Relaxed surfaces of NdCu2Sn2 (C2/m)

Miller indices refer to the conventional cell with roughly a = 11.3 Å, b = 4.3 Å, c = 4.6 Å, beta = 109.7°. A slab's termination, or an adsorbate's site, needn't be the most stable one. Unless it was free, the lattice is the bulk crystal's, which may come from another functional.

A (20-1) slab (12 Cu, 6 Nd and 12 Sn atoms), relaxed in RPBE:
30
Lattice="4.3539 0 0 0 12.0615 0 0 0 28.1697" pbc="T T F"
Nd 0 0.137 8.305
Sn 0 3.661 8.705
Sn 2.177 9.827 8.688
Cu 2.177 2.266 9.326
Cu 0 8.524 9.312
Cu 2.177 7.717 10.383
Sn 0 6.088 10.542
Cu 0 1.762 10.715
Sn 2.177 0.014 10.779
Nd 0 9.853 12.013
Nd 2.177 3.81 12.101
Sn 2.177 7.461 13.059
Sn 0 1.581 13.347
Cu 0 5.936 13.295
Cu 2.177 0.015 13.409
Sn 2.177 9.869 14.823
Cu 0 11.435 14.76
Cu 2.177 5.515 14.875
Sn 0 3.989 15.111
Nd 0 7.64 16.068
Nd 2.177 1.597 16.156
Sn 0 11.437 17.39
Cu 2.177 9.689 17.455
Sn 2.177 5.363 17.627
Cu 0 3.734 17.786
Cu 0 9.184 18.843
Cu 2.177 2.927 18.858
Sn 0 1.624 19.481
Sn 2.177 7.79 19.465
Nd 2.177 11.314 19.865

A (20-1) slab with S added as an adsorbate (24 Cu, 12 Nd, 1 S and 24 Sn atoms), relaxed in RPBE with the first 30 atoms held:
61
Lattice="8.7077 0 0 0 12.0615 0 0 0 28.1697" pbc="T T F"
Nd 0 0.137 7.055
Nd 4.354 0.137 7.055
Sn 2.177 9.827 7.438
Sn 6.531 9.827 7.438
Sn 0 3.661 7.455
Sn 4.354 3.661 7.455
Cu 2.177 2.266 8.076
Cu 6.531 2.266 8.076
Cu 0 8.524 8.062
Cu 4.354 8.524 8.062
Cu 2.177 7.717 9.133
Cu 6.531 7.717 9.133
Sn 0 6.088 9.292
Sn 4.354 6.088 9.292
Sn 2.177 0.014 9.529
Sn 6.531 0.014 9.529
Cu 0 1.762 9.465
Cu 4.354 1.762 9.465
Nd 0 9.853 10.763
Nd 4.354 9.853 10.763
Nd 2.177 3.81 10.851
Nd 6.531 3.81 10.851
Sn 2.177 7.461 11.809
Sn 6.531 7.461 11.809
Cu 0 5.936 12.045
Cu 4.354 5.936 12.045
Sn 0 1.581 12.097
Sn 4.354 1.581 12.097
Cu 2.177 0.015 12.159
Cu 6.531 0.015 12.159
Cu 0 11.442 13.518
Cu 2.171 5.503 13.566
Cu 6.537 5.503 13.566
Sn 2.172 9.874 13.611
Sn 6.536 9.874 13.611
Cu 4.354 11.447 13.559
Sn 0 3.982 13.822
Sn 4.354 3.993 13.858
Nd 4.354 7.633 14.778
Nd 2.171 1.578 14.907
Nd 6.536 1.577 14.907
Nd 0 7.661 14.96
Sn 0 11.39 16.153
Sn 4.353 11.439 16.23
Sn 2.208 5.289 16.266
Sn 6.499 5.289 16.265
Cu 2.16 9.718 16.271
Cu 6.547 9.72 16.271
Cu -0.001 3.747 16.474
Cu 4.353 3.663 16.515
Cu 2.193 2.935 17.585
Cu 6.514 2.934 17.585
Cu 4.353 9.191 17.59
Cu -0.001 9.173 17.783
Sn 0 1.687 18.124
Sn 2.246 7.679 18.054
Sn 6.461 7.68 18.052
Sn 4.353 1.638 18.288
Nd 2.04 11.358 18.787
Nd 6.666 11.358 18.787
S -0.001 10.059 20.014
